Relaxed crystal structures

DyCo2B2 (I4/mmm), relaxed in r2SCAN:
{"group": "I4/mmm", "cell": {"a": 3.528, "c": 9.348}, "sites": [["Dy", "2a", 0, 0, 0], ["Co", "4d", 0, 0.5, 0.25], ["B", "4e", 0, 0, 0.3464]]}

LaRh2B2 (I4/mmm), relaxed in PBEsol:
{"group": "I4/mmm", "cell": {"a": 3.828, "c": 10.144}, "sites": [["La", "2a", 0, 0, 0], ["Rh", "4d", 0, 0.5, 0.25], ["B", "4e", 0, 0, 0.341]]}

EuCo2B2 (I4/mmm), relaxed in r2SCAN:
{"group": "I4/mmm", "cell": {"a": 3.566, "c": 10.079}, "sites": [["Eu", "2a", 0, 0, 0], ["Co", "4d", 0, 0.5, 0.25], ["B", "4e", 0, 0, 0.3297]]}

LuRh2B2 (I4/mmm), relaxed in r2SCAN:
{"group": "I4/mmm", "cell": {"a": 3.791, "c": 8.779}, "sites": [["Lu", "2a", 0, 0, 0], ["Rh", "4d", 0, 0.5, 0.25], ["B", "4e", 0, 0, 0.3802]]}

LuIr2B2 (I4/mmm), relaxed in PBEsol:
{"group": "I4/mmm", "cell": {"a": 3.807, "c": 8.79}, "sites": [["Lu", "2a", 0, 0, 0], ["Ir", "4d", 0, 0.5, 0.25], ["B", "4e", 0, 0, 0.3793]]}

DyRh2B2 (I4/mmm), relaxed in r2SCAN:
{"group": "I4/mmm", "cell": {"a": 3.808, "c": 9.349}, "sites": [["Dy", "2a", 0, 0, 0], ["Rh", "4d", 0, 0.5, 0.25], ["B", "4e", 0, 0, 0.3573]]}
